Relaxed structures from a DFT study of the etch step (*O)3Si(OH) + H2O(g) → (*O)2Si(OH)2 + *OH (H2O breaking the Si-O back bond) on amorphous SiO2 with 2.1 OSiMe3 and 2.1 OH per nm²

They can include metastable forms, forms that only their symmetry keeps from distorting, and reference structures, such as a clean host or a free molecule. Many lattices were held, and may come from another functional. Learned potentials proposed many of the starting structures, and made any amorphous part.

A slab (9 C, 38 H, 61 O and 32 Si atoms), relaxed in r2SCAN+rVV10 with the first 34 atoms held:
140
Lattice="12.0481 0 0 -0.1842 12.0409 0 0 0 27.5" pbc="T T F"
H 6.495 8.504 6
H 1.397 2.37 6.221
H 5.891 4.253 6.189
H 11.44 11.547 6.235
O 0.269 11.591 6.618
O 0.771 2.226 6.933
O 8.161 3.645 7.092
H 10.633 4.226 7.212
Si 6.606 3.958 7.436
Si 6.571 8.685 7.449
Si 0.771 0.764 7.654
O 7.192 10.182 7.743
H 2.94 4.14 7.884
Si 9.444 3.98 8.027
O 5.941 2.668 8.148
O 7.549 7.546 8.092
O 5.076 8.57 8.086
O 2.237 0.405 8.21
O 6.488 5.182 8.481
O 9.145 0.083 8.704
O 11.695 0.874 8.784
O 9.067 5.368 8.81
O 3.884 10.753 8.875
O 9.703 2.679 8.951
Si 7.654 6.183 8.968
Si 7.948 10.878 9
Si 3.326 0.06 9.347
Si 10.2 1.178 9.301
Si 4.285 9.267 9.312
O 8.806 9.659 9.647
O 2.968 8.441 9.835
O 6.863 11.426 10.101
O 5.329 9.28 10.562
O 2.308 11.819 10.685
Si 2.999 4.305 9.326
O 3.023 5.902 9.447
O 4.474 1.163 9.672
Si 5.351 2.528 9.651
O 4.358 3.744 9.99
O 1.785 3.622 10.156
O 7.344 6.425 10.531
Si 2.854 7.02 10.569
O 6.55 2.704 10.73
O 10.343 1.099 10.911
Si 9.253 9.493 11.194
O 1.412 6.783 11.27
O 10.74 10.04 11.431
O 11.75 3.259 11.585
O 4.138 7.03 11.58
Si 1.315 3.33 11.684
O 9.051 7.981 11.708
Si 7.126 11.472 11.739
O 9.064 3.192 11.772
Si 10.464 2.358 11.942
Si 7.605 2.495 11.933
Si 4.975 8.394 11.905
O 7.868 0.911 11.994
Si 7.731 7.068 11.951
Si 2.038 0.309 12.141
O 8.27 10.403 12.079
O 2.015 1.946 12.215
O 0.357 11.847 12.404
O 6.44 7.96 12.458
O 1.714 4.591 12.656
Si 1.178 6.138 12.747
Si 11.421 10.632 12.776
O 4.032 9.264 12.88
O 6.037 11.184 12.906
O 8.032 6.009 13.109
O 2.84 11.667 13.242
O 11.714 6.177 13.328
O 0.224 9.373 13.32
O 10.718 1.834 13.443
O 7.018 2.901 13.395
O 1.959 7.213 13.703
H 5.291 1.118 13.839
H 6.849 8.996 13.755
O 10.318 11.265 13.805
Si 3.41 10.308 13.961
Si 1.153 8.504 14.328
Si 10.154 0.699 14.447
O 5.886 0.922 14.573
O 8.576 1.065 14.608
O 6.859 9.441 14.616
Si 6.102 10.922 14.615
Si 7.217 1.921 14.693
Si 8.376 6.118 14.712
O 2.272 9.544 14.835
H 4.147 3.482 14.904
Si 11.29 6.558 14.88
O 9.743 6.993 14.858
O 4.536 10.721 15.009
H 5.194 4.907 15.056
O 8.729 4.665 15.292
H 6.987 7.761 15.393
O 0.122 7.856 15.393
O 7.163 6.809 15.524
C 4.611 4.171 15.619
H 8.074 4.098 15.73
O 11.637 5.314 15.811
O 10.835 0.772 15.893
O 6.871 11.468 15.97
O 7.055 2.743 16.065
H 3.801 4.718 16.113
H 9.811 9.913 16.073
H 7.584 10.872 16.22
H 1.024 10.895 16.369
H 0.404 2.505 16.53
H 1.886 3.466 16.53
H 4.475 1.142 16.902
Si 5.678 3.308 16.878
C 0.975 3.247 17.095
C 9.941 10.271 17.1
C 0.713 11.469 17.245
Si 10.945 11.845 17.217
H 1.494 0.344 17.267
Si -0.038 4.785 17.332
H 6.814 5.358 17.645
H 1.848 6.366 17.625
H 10.443 9.465 17.646
H 8.957 10.392 17.567
C 4.832 1.852 17.655
H 9.847 3.666 17.72
H 1.271 2.798 18.048
C 6.326 4.509 18.132
H 0.976 10.877 18.128
H 3.972 2.181 18.247
C 10.416 4.449 18.229
C 0.952 6.105 18.199
H 5.512 1.31 18.318
H 9.792 5.349 18.251
H 0.371 7.022 18.33
C 10.614 0.759 18.725
H 9.566 1.067 18.653
H 5.505 4.906 18.737
H 7.044 4.034 18.808
H 11.219 1.658 18.86
H 1.276 5.768 19.189
H 10.588 4.132 19.262
H 10.72 0.143 19.624

A slab (9 C, 38 H, 61 O and 32 Si atoms), relaxed in r2SCAN+rVV10 with the first 34 atoms held:
140
Lattice="12.0481 0 0 -0.1842 12.0409 0 0 0 27.5" pbc="T T F"
H 6.495 8.504 6
H 1.397 2.37 6.221
H 5.891 4.253 6.189
H 11.44 11.547 6.235
O 0.269 11.591 6.618
O 0.771 2.226 6.933
O 8.161 3.645 7.092
H 10.633 4.226 7.212
Si 6.606 3.958 7.436
Si 6.571 8.685 7.449
Si 0.771 0.764 7.654
O 7.192 10.182 7.743
H 2.94 4.14 7.884
Si 9.444 3.98 8.027
O 5.941 2.668 8.148
O 7.549 7.546 8.092
O 5.076 8.57 8.086
O 2.237 0.405 8.21
O 6.488 5.182 8.481
O 9.145 0.083 8.704
O 11.695 0.874 8.784
O 9.067 5.368 8.81
O 3.884 10.753 8.875
O 9.703 2.679 8.951
Si 7.654 6.183 8.968
Si 7.948 10.878 9
Si 3.326 0.06 9.347
Si 10.2 1.178 9.301
Si 4.285 9.267 9.312
O 8.806 9.659 9.647
O 2.968 8.441 9.835
O 6.863 11.426 10.101
O 5.329 9.28 10.562
O 2.308 11.819 10.685
Si 2.986 4.304 9.323
O 3.011 5.902 9.433
Si 5.343 2.534 9.646
O 4.474 1.164 9.674
O 4.345 3.744 9.987
O 1.773 3.621 10.153
O 7.356 6.42 10.532
Si 2.843 7.016 10.559
O 6.551 2.738 10.703
O 10.351 1.106 10.911
Si 9.267 9.505 11.191
O 1.401 6.779 11.256
O 10.749 10.064 11.435
O 11.761 3.257 11.614
O 4.13 7.019 11.57
O 9.072 3.218 11.721
Si 1.325 3.332 11.69
O 9.065 7.992 11.702
Si 7.145 11.494 11.749
Si 10.456 2.371 11.94
Si 7.609 2.537 11.9
Si 7.76 7.063 11.944
Si 4.978 8.373 11.889
O 7.853 0.948 11.957
Si 2.052 0.311 12.147
O 8.276 10.411 12.072
O 2.032 1.948 12.213
O 6.443 7.93 12.442
O 0.377 11.849 12.446
O 1.743 4.6 12.647
Si 1.194 6.143 12.744
Si 11.399 10.659 12.799
O 4.067 9.265 12.873
O 6.12 11.223 13.002
O 8.082 6.015 13.101
O 2.885 11.676 13.23
O 7.027 2.982 13.346
O 11.743 6.151 13.354
O 0.169 9.387 13.372
O 10.645 1.857 13.451
O 1.966 7.251 13.669
H 6.834 8.784 13.775
O 10.27 11.301 13.785
H 5.191 1.192 13.883
Si 3.431 10.31 13.946
Si 1.151 8.521 14.328
Si 10.054 0.72 14.442
O 8.465 1.07 14.561
O 6.895 9.257 14.624
Si 6.161 10.706 14.617
O 5.722 1.203 14.684
Si 7.148 2.011 14.655
Si 8.462 6.037 14.697
O 2.275 9.569 14.811
Si 11.341 6.531 14.912
O 9.791 6.96 14.887
O 4.58 10.67 14.996
O 8.874 4.557 15.159
H 4.144 3.621 15.295
O 0.171 7.832 15.414
H 5.171 5.059 15.492
H 7.065 7.582 15.513
O 7.238 6.626 15.575
H 8.273 4.025 15.71
O 11.709 5.294 15.846
O 10.724 0.793 15.892
O 6.879 11.339 15.935
C 4.658 4.253 16.026
H 10.324 9.644 16.041
O 7.144 2.8 16.07
H 1.005 11.134 16.334
H 6.308 11.949 16.412
H 0.413 2.51 16.684
H 3.896 4.718 16.66
H 1.912 3.442 16.773
H 8.868 10.334 16.765
C 9.942 10.189 16.908
H 4.628 1.146 17.077
Si 5.869 3.301 17.063
Si 10.823 11.801 17.173
C 0.957 3.255 17.272
C 0.612 11.528 17.276
Si -0.053 4.808 17.4
H 1.341 0.406 17.504
H 9.832 3.667 17.714
C 5.108 1.782 17.827
H 1.811 6.401 17.776
H 10.083 9.544 17.783
H 7.08 5.278 17.892
H 0.849 10.793 18.053
C 10.358 4.482 18.22
H 9.717 5.369 18.181
H 1.168 2.826 18.257
C 0.872 6.162 18.284
H 0.281 7.082 18.324
H 5.852 1.191 18.373
C 6.644 4.386 18.351
H 9.3 0.858 18.581
H 4.337 2.068 18.55
C 10.366 0.629 18.688
H 10.894 1.571 18.86
H 7.428 3.863 18.906
H 5.888 4.719 19.069
H 10.482 4.205 19.272
H 1.11 5.871 19.312
H 10.487 0.007 19.581

A slab (9 C, 38 H, 61 O and 32 Si atoms), relaxed in r2SCAN+rVV10 with the first 34 atoms held:
140
Lattice="12.0481 0 0 -0.1842 12.0409 0 0 0 27.5" pbc="T T F"
H 6.495 8.504 6
H 1.397 2.37 6.221
H 5.891 4.253 6.189
H 11.44 11.547 6.235
O 0.269 11.591 6.618
O 0.771 2.226 6.933
O 8.161 3.645 7.092
H 10.633 4.226 7.212
Si 6.606 3.958 7.436
Si 6.571 8.685 7.449
Si 0.771 0.764 7.654
O 7.192 10.182 7.743
H 2.94 4.14 7.884
Si 9.444 3.98 8.027
O 5.941 2.668 8.148
O 7.549 7.546 8.092
O 5.076 8.57 8.086
O 2.237 0.405 8.21
O 6.488 5.182 8.481
O 9.145 0.083 8.704
O 11.695 0.874 8.784
O 9.067 5.368 8.81
O 3.884 10.753 8.875
O 9.703 2.679 8.951
Si 7.654 6.183 8.968
Si 7.948 10.878 9
Si 3.326 0.06 9.347
Si 10.2 1.178 9.301
Si 4.285 9.267 9.312
O 8.806 9.659 9.647
O 2.968 8.441 9.835
O 6.863 11.426 10.101
O 5.329 9.28 10.562
O 2.308 11.819 10.685
Si 2.983 4.304 9.323
O 3.003 5.902 9.433
Si 5.341 2.533 9.647
O 4.472 1.164 9.669
O 4.343 3.745 9.985
O 1.766 3.625 10.15
O 7.362 6.414 10.53
Si 2.829 7.017 10.556
O 6.54 2.717 10.718
O 10.33 1.096 10.915
Si 9.292 9.503 11.183
O 1.385 6.786 11.251
O 10.779 10.046 11.439
O 11.747 3.253 11.603
O 4.107 7.023 11.574
O 9.045 3.185 11.728
Si 1.314 3.337 11.685
O 9.066 7.994 11.693
Si 7.142 11.452 11.755
Si 10.444 2.366 11.937
Si 7.58 2.514 11.93
Si 7.761 7.068 11.936
Si 4.955 8.379 11.885
O 7.778 0.919 12.041
Si 2.054 0.318 12.147
O 8.332 10.435 12.065
O 2.025 1.955 12.208
O 6.42 7.904 12.41
O 0.376 11.861 12.443
O 1.726 4.607 12.642
Si 1.188 6.156 12.742
Si 11.413 10.662 12.805
O 4.052 9.267 12.884
O 6.136 11.053 12.986
O 8.084 6.027 13.096
O 2.883 11.685 13.234
O 7.025 2.992 13.376
O 11.744 6.171 13.362
O 0.195 9.404 13.386
O 10.645 1.866 13.453
O 1.977 7.259 13.662
O 10.284 11.312 13.794
H 6.446 8.373 13.907
Si 3.444 10.332 13.968
H 5.263 1.058 14.082
Si 1.177 8.532 14.338
Si 10.097 0.732 14.459
Si 6.166 10.482 14.578
O 8.5 1.106 14.664
Si 7.175 2.089 14.724
Si 8.52 5.98 14.673
O 6.479 8.893 14.728
O 2.295 9.581 14.837
O 5.816 1.212 14.852
Si 11.348 6.552 14.924
O 9.796 6.975 14.885
O 9.019 4.486 15.002
O 4.607 10.733 14.994
H 1.97 3.551 15.436
O 0.199 7.837 15.421
H 7.603 11.904 15.534
H 4.336 3.663 15.626
O 7.302 6.422 15.636
H 7.021 7.355 15.61
H 8.529 4.003 15.69
O 7.204 11.035 15.668
O 10.78 0.794 15.902
H 0.676 2.424 15.878
H 5.186 5.191 15.937
O 11.675 5.326 15.875
O 7.27 2.903 16.112
C 1.378 3.166 16.272
C 4.789 4.286 16.403
H 11.171 9.757 16.413
H 9.415 9.97 16.417
H 2.061 2.656 16.957
C 10.333 10.17 16.978
Si 0.446 4.557 17.081
H 3.994 4.575 17.095
H 2.279 6.227 17.194
Si 6.135 3.361 17.28
Si 10.542 11.976 17.338
H 5.029 1.15 17.381
H 0.949 11.981 17.58
H 10.51 3.28 17.732
H 8.328 0.234 17.835
C 1.569 5.793 17.905
H 10.271 9.61 17.918
H 7.489 5.305 17.962
C 5.483 1.831 18.107
C 0.29 0.258 18.201
C 9.261 0.541 18.315
C 11.193 3.95 18.262
H 0.985 6.615 18.33
H 0.425 1.317 18.432
H 9.249 1.628 18.427
C 7.081 4.426 18.468
H 6.273 1.288 18.633
H 10.606 4.791 18.645
H 2.144 5.337 18.717
H 4.719 2.1 18.844
H 7.906 3.871 18.927
H 11.605 3.41 19.119
H 0.156 11.74 19.14
H 9.266 0.102 19.319
H 6.429 4.777 19.274

A slab (9 C, 38 H, 61 O and 32 Si atoms), relaxed in r2SCAN+rVV10 with the first 34 atoms held:
140
Lattice="12.0481 0 0 -0.1842 12.0409 0 0 0 27.5" pbc="T T F"
H 6.495 8.504 6
H 1.397 2.37 6.221
H 5.891 4.253 6.189
H 11.44 11.547 6.236
O 0.269 11.59 6.618
O 0.771 2.226 6.933
O 8.161 3.645 7.092
H 10.634 4.226 7.212
Si 6.606 3.958 7.436
Si 6.571 8.685 7.449
Si 0.771 0.764 7.654
O 7.192 10.182 7.744
H 2.94 4.14 7.884
Si 9.444 3.98 8.027
O 5.941 2.668 8.148
O 7.549 7.546 8.092
O 5.076 8.57 8.086
O 2.237 0.405 8.21
O 6.488 5.182 8.481
O 9.145 0.083 8.704
O 11.695 0.874 8.784
O 9.067 5.368 8.81
O 3.884 10.753 8.875
O 9.703 2.679 8.951
Si 7.654 6.183 8.968
Si 7.948 10.878 9
Si 3.326 0.06 9.346
Si 10.2 1.178 9.301
Si 4.285 9.267 9.312
O 8.806 9.659 9.647
O 2.968 8.441 9.835
O 6.863 11.426 10.101
O 5.329 9.28 10.562
O 2.308 11.819 10.685
Si 3.012 4.296 9.342
O 3.075 5.89 9.497
O 4.48 1.151 9.655
Si 5.367 2.503 9.671
O 4.371 3.72 10.001
O 1.782 3.625 10.172
O 7.32 6.446 10.524
Si 2.869 7.03 10.593
O 6.524 2.601 10.823
O 10.347 1.109 10.908
Si 9.19 9.486 11.216
O 1.417 6.779 11.271
O 10.665 10.071 11.436
O 11.726 3.244 11.637
O 4.114 7.095 11.644
Si 1.298 3.317 11.696
O 9.037 7.966 11.715
Si 7.106 11.483 11.689
O 9.014 3.165 11.846
O 7.989 0.834 12.048
Si 10.429 2.341 11.969
Si 7.588 2.393 12.032
Si 7.693 7.08 11.954
Si 4.997 8.438 11.951
Si 2.039 0.297 12.149
O 8.146 10.333 12.121
O 1.996 1.933 12.224
O 0.346 11.839 12.391
O 6.444 7.982 12.51
O 5.744 11.328 12.529
O 1.693 4.58 12.67
Si 1.163 6.127 12.74
Si 11.432 10.604 12.75
O 4.136 9.299 13.024
O 7.992 5.977 13.081
O 0.263 9.33 13.208
O 11.687 6.189 13.293
H 5.953 10.745 13.28
O 2.802 11.643 13.275
O 10.64 1.783 13.468
O 7.034 2.641 13.548
O 1.943 7.181 13.721
O 10.352 11.18 13.84
Si 3.388 10.328 14.034
Si 1.134 8.492 14.29
Si 10.232 0.613 14.498
Si 8.342 6.164 14.669
O 8.649 0.826 14.848
Si 11.242 6.593 14.831
O 9.702 7.053 14.789
O 2.222 9.531 14.843
H 7.754 10.391 14.78
Si 7.301 1.738 14.886
O 6.819 10.175 14.884
O 6.102 0.69 15.131
H 6.844 7.779 15.126
H 4.384 3.423 15.163
H 5.296 4.943 15.233
O 4.351 10.74 15.25
O 0.062 7.897 15.342
O 8.724 4.774 15.354
O 7.124 6.91 15.441
H 8.115 4.073 15.64
Si 5.822 11.21 15.67
C 4.809 4.173 15.838
O 11.579 5.367 15.791
O 11.068 0.722 15.86
O 7.27 2.741 16.164
H 1.884 3.494 16.159
H 10.279 9.717 16.239
H 3.979 4.652 16.368
H 0.431 2.553 16.498
H 1.14 10.833 16.753
C 1.099 3.32 16.901
Si 5.998 3.421 17.046
H 8.917 10.539 17.04
H 2.107 6.431 17.126
C 9.988 10.318 17.106
Si 0.168 4.892 17.237
O 6.119 11.078 17.253
Si 10.998 11.876 17.267
H 4.62 1.381 17.427
H 1.528 0.378 17.506
C 0.75 11.501 17.528
H 7.216 5.496 17.619
H 1.572 2.926 17.807
H 5.683 11.701 17.841
C 1.323 6.217 17.86
H 10.077 3.928 17.972
H 10.124 9.688 17.992
C 5.172 2.085 18.057
H 0.793 7.155 18.052
C 6.769 4.67 18.176
H 9.479 1.209 18.413
C 10.789 4.638 18.403
H 0.913 11.015 18.495
C 10.502 0.889 18.641
H 10.255 5.58 18.565
H 5.906 1.552 18.672
H 4.449 2.538 18.743
H 11.106 1.786 18.794
H 7.545 4.214 18.799
H 6.009 5.092 18.841
H 1.81 5.908 18.791
H 11.107 4.26 19.379
H 10.478 0.334 19.584
